Relaxed crystal structures

Sc2GeTe4 (Imma), relaxed in r2SCAN+rVV10:
{"group": "Imma", "cell": {"a": 8.341, "b": 8.361, "c": 11.664}, "sites": [["Ge", "4a", 0, 0, 0], ["Sc", "4b", 0, 0, 0.5], ["Sc", "4c", 0.25, 0.25, 0.25], ["Te", "8h", 0, 0.0035, 0.2522], ["Te", "8i", 0.2517, 0.25, -0.003]]}

Sn3SbTe2 (Pnma), relaxed in r2SCAN+rVV10:
{"group": "Pnma", "cell": {"a": 8.866, "b": 6.2, "c": 13.236}, "sites": [["Sn", "4c", 0.1089, 0.25, 0.0795], ["Sn", "4c", 0.123, 0.25, 0.749], ["Sn", "4c", 0.1364, 0.25, 0.4211], ["Sb", "4c", 0.3747, 0.25, 0.5863], ["Te", "4c", 0.3746, 0.25, 0.2494], ["Te", "4c", 0.3747, 0.25, 0.9169]]}

Ge5Te6 (C2/m), relaxed in r2SCAN+rVV10:
{"group": "C2/m", "cell": {"a": 7.099, "b": 12.47, "c": 7.111, "beta": 109.92}, "sites": [["Ge", "4g", 0, 0.3418, 0], ["Ge", "4h", 0, 0.1832, 0.5], ["Ge", "2d", 0, 0.5, 0.5], ["Te", "4i", 0.248, 0, 0.7476], ["Te", "8j", 0.2446, 0.1648, 0.2449]]}

BaCaTe4 (I422), relaxed in r2SCAN+rVV10:
{"group": "I422", "cell": {"a": 7.059, "c": 8.461}, "sites": [["Ba", "2a", 0, 0, 0], ["Ca", "2b", 0, 0, 0.5], ["Te", "8j", 0.1395, 0.6395, 0.25]]}
